Relaxed structures from a DFT study of a free-standing (111) film of 5 cation layers cut from monoclinic (P21/c) Hf0.5Zr0.5O2; Hf and Zr in alternate planes, with 3 NH3 taken up on each face per 49 Å² cell

They can include metastable forms, forms that only their symmetry keeps from distorting, and reference structures, such as a clean host or a free molecule. Many lattices were held, and may come from another functional. Learned potentials proposed many of the starting structures, and made any amorphous part.

A film (18 H, 10 Hf, 6 N, 40 O and 10 Zr atoms), relaxed in r2SCAN+rVV10:
84
Lattice="7.2949 0 0 -3.1298 6.7151 0 0 0 31.5" pbc="T T F"
H 5.072 0.159 6.987
H 4.264 1.577 7.25
H -0.802 3.987 7.536
N 4.506 0.678 7.648
H 4.413 3.853 7.741
H 3.39 5.149 7.668
H 3.628 0.166 7.813
H 0.769 3.746 7.909
N -0.182 3.595 8.232
N 4.097 4.686 8.224
H -0.337 2.583 8.398
H -2.387 5.339 8.387
O -1.041 6.179 8.961
O -0.286 1.098 9.346
O 1.718 5.359 9.346
O 3.42 2.105 9.614
Zr 5.183 0.625 10.022
Zr 1.671 1.071 10.096
Hf 3.181 4.13 10.309
Hf -0.139 4.786 10.265
O 1.252 3.207 10.687
O 5.248 4.173 10.727
O 0.123 6.637 11.182
O 3.082 5.942 11.333
O 5.537 1.646 11.8
O 1.105 0.96 12.105
O 3.277 3.36 12.273
O -0.141 4.412 12.474
Zr 5.273 3.405 12.79
Zr 1.375 2.949 12.938
Hf 6.519 0.237 13.066
Hf -0.481 6.484 13.2
O -2.388 5.515 13.518
O 1.502 6.558 13.702
O -0.477 2.206 13.921
O 2.383 1.512 14.208
O 1.87 3.98 14.642
O 4.673 3.246 14.879
O -0.411 5.592 15.126
O 3.46 6.691 15.305
Zr -2.335 5.214 15.733
Zr 1.565 5.708 15.7
Hf 2.826 2.555 15.919
Hf 6.218 2.051 15.959
O 4.32 1.102 16.35
O 0.909 2.162 16.499
O 3.115 4.5 16.794
O -1.343 3.774 17.012
O -1.858 6.247 17.447
O 0.971 5.546 17.753
O 6.296 1.203 17.925
O 2.866 2.272 18.14
Zr 0.975 1.284 18.457
Zr 4.408 0.821 18.6
Hf -0.906 4.806 18.708
Hf 2.529 4.354 18.871
O 0.607 3.387 19.185
O 4.513 4.412 19.371
O 2.52 0.058 19.552
O 2.3 6.114 19.849
O 4.737 1.817 20.339
O 0.423 1.137 20.524
O 2.539 3.568 20.889
O -0.79 4.583 20.994
Zr 0.606 3.031 21.378
Zr 4.575 3.617 21.452
Hf -1.161 6.638 21.509
Hf 5.749 0.411 21.619
O 4.346 5.729 22.012
O 0.758 6.638 22.232
O 6.127 2.352 22.314
O 1.659 1.589 22.734
H 2.458 2.057 23.132
H 0.869 5.178 23.237
N 0.828 4.162 23.434
N 3.766 3.192 23.501
H 1.666 3.824 23.9
N 6.152 0.266 23.976
H 4.485 2.716 24.039
H 0.016 3.94 23.998
H 3.588 4.051 24.015
H -0.27 0.786 24.057
H 3.172 6.056 24.359
H 5.432 0.738 24.513

A film (18 H, 10 Hf, 6 N, 40 O and 10 Zr atoms), relaxed in r2SCAN+rVV10:
84
Lattice="7.2949 0 0 -3.1298 6.7151 0 0 0 31.5" pbc="T T F"
H 5.078 0.152 6.978
H 4.268 1.568 7.242
H -0.799 3.974 7.525
N 4.51 0.668 7.639
H 4.415 3.842 7.732
H 3.392 5.137 7.656
H 3.633 0.156 7.801
H 0.771 3.733 7.901
N -0.18 3.583 8.223
N 4.099 4.674 8.213
H -0.335 2.57 8.389
H -2.385 5.327 8.377
O -1.04 6.167 8.95
O -0.285 1.087 9.337
O 1.719 5.348 9.337
O 3.42 2.094 9.604
Zr 5.184 0.613 10.014
Zr 1.672 1.059 10.087
Hf 3.181 4.119 10.299
Hf -0.139 4.774 10.255
O 1.252 3.196 10.678
O 5.248 4.161 10.717
O 0.122 6.625 11.173
O 3.083 5.931 11.323
O 5.536 1.634 11.791
O 1.104 0.949 12.096
O 3.276 3.35 12.264
O -0.143 4.399 12.465
Zr 5.271 3.394 12.781
Zr 1.375 2.938 12.929
Hf 6.517 0.225 13.057
Hf -0.482 6.472 13.191
O -2.389 5.503 13.509
O 1.501 6.544 13.693
O -0.478 2.193 13.913
O 2.383 1.501 14.198
O 1.866 3.967 14.635
O 4.671 3.232 14.871
O -0.414 5.582 15.118
O 3.457 6.677 15.297
Zr -2.338 5.2 15.725
Zr 1.562 5.695 15.692
Hf 2.823 2.541 15.912
Hf 6.215 2.037 15.951
O 4.318 1.089 16.343
O 0.907 2.144 16.49
O 3.113 4.486 16.787
O -1.342 3.761 17.002
O -1.863 6.23 17.441
O 0.969 5.532 17.747
O 6.292 1.193 17.919
O 2.862 2.257 18.134
Zr 0.972 1.268 18.45
Zr 4.405 0.805 18.596
Hf -0.909 4.79 18.701
Hf 2.526 4.338 18.864
O 0.606 3.371 19.178
O 4.511 4.39 19.363
O 2.517 0.041 19.545
O 2.301 6.1 19.842
O 4.728 1.798 20.338
O 0.421 1.122 20.517
O 2.536 3.56 20.887
O -0.791 4.566 20.987
Zr 0.605 3.015 21.373
Zr 4.573 3.603 21.446
Hf -1.161 6.623 21.503
Hf 5.745 0.395 21.614
O 4.347 5.714 22.004
O 0.758 6.614 22.229
O 6.124 2.335 22.309
O 1.663 1.576 22.726
H 2.471 2.044 23.118
H 0.859 5.16 23.239
N 0.79 4.145 23.437
N 3.761 3.16 23.488
N 6.163 0.244 23.969
H -0.278 0.794 24.045
H 4.485 2.716 24.044
H 1.59 3.792 23.951
H -0.057 3.943 23.958
H 3.51 3.999 24.004
H 3.227 6.034 24.332
H 5.434 0.68 24.522

A film (18 H, 10 Hf, 6 N, 40 O and 10 Zr atoms), relaxed in r2SCAN+rVV10:
84
Lattice="7.2949 0 0 -3.1298 6.7151 0 0 0 31.5" pbc="T T F"
H 5.387 0.289 7.02
H 4.491 1.668 7.2
H 3.826 0.212 7.568
N 4.689 0.754 7.589
H 3.321 5.015 7.571
H 4.305 3.74 7.694
H 0.58 3.831 7.71
H -1.064 3.975 7.67
N -0.28 3.618 8.205
N 4.025 4.594 8.168
H -0.354 2.6 8.375
H -1.982 5.667 8.512
O -1.157 6.136 8.889
O -0.27 1.125 9.338
O 1.658 5.398 9.313
O 3.422 2.052 9.601
Zr 5.174 0.629 9.977
Zr 1.644 1.119 10.099
Hf 3.206 4.149 10.176
Hf -0.126 4.735 10.245
O 1.269 3.201 10.622
O 5.254 4.156 10.688
O 0.059 6.611 11.107
O 3.096 5.931 11.27
O 5.518 1.626 11.768
O 1.096 0.979 12.081
O 3.276 3.345 12.215
O -0.13 4.393 12.427
Zr 5.257 3.394 12.74
Zr 1.399 2.958 12.909
Hf 6.509 0.225 13.014
Hf -0.486 6.475 13.155
O -2.385 5.51 13.468
O 1.496 6.53 13.649
O -0.485 2.196 13.881
O 2.392 1.502 14.171
O 1.872 3.972 14.613
O 4.665 3.242 14.84
O -0.415 5.583 15.081
O 3.452 6.678 15.258
Zr -2.34 5.206 15.689
Zr 1.56 5.703 15.665
Hf 6.216 2.044 15.911
Hf 2.827 2.545 15.886
O 4.319 1.092 16.308
O 0.907 2.15 16.457
O 3.113 4.494 16.76
O -1.345 3.764 16.969
O -1.861 6.236 17.404
O 0.966 5.538 17.715
O 6.293 1.191 17.883
O 2.863 2.262 18.1
Zr 0.969 1.273 18.414
Zr 4.406 0.812 18.563
Hf -0.911 4.795 18.666
Hf 2.525 4.345 18.833
O 0.603 3.377 19.144
O 4.508 4.403 19.333
O 2.515 0.048 19.511
O 2.295 6.105 19.811
O 4.734 1.809 20.3
O 0.418 1.127 20.483
O 2.535 3.559 20.852
O -0.794 4.573 20.956
Zr 0.601 3.021 21.339
Zr 4.57 3.609 21.417
Hf -1.165 6.628 21.468
Hf 5.744 0.402 21.58
O 4.341 5.719 21.974
O 0.753 6.63 22.192
O 6.123 2.343 22.277
O 1.652 1.578 22.694
H 2.453 2.046 23.092
H 0.865 5.169 23.197
N 0.822 4.154 23.395
N 3.76 3.177 23.464
N 6.151 0.255 23.937
H 1.658 3.814 23.863
H -0.273 0.779 24.015
H 4.478 2.699 23.999
H 0.009 3.933 23.958
H 3.578 4.031 23.984
H 3.179 6.044 24.315
H 5.432 0.721 24.48
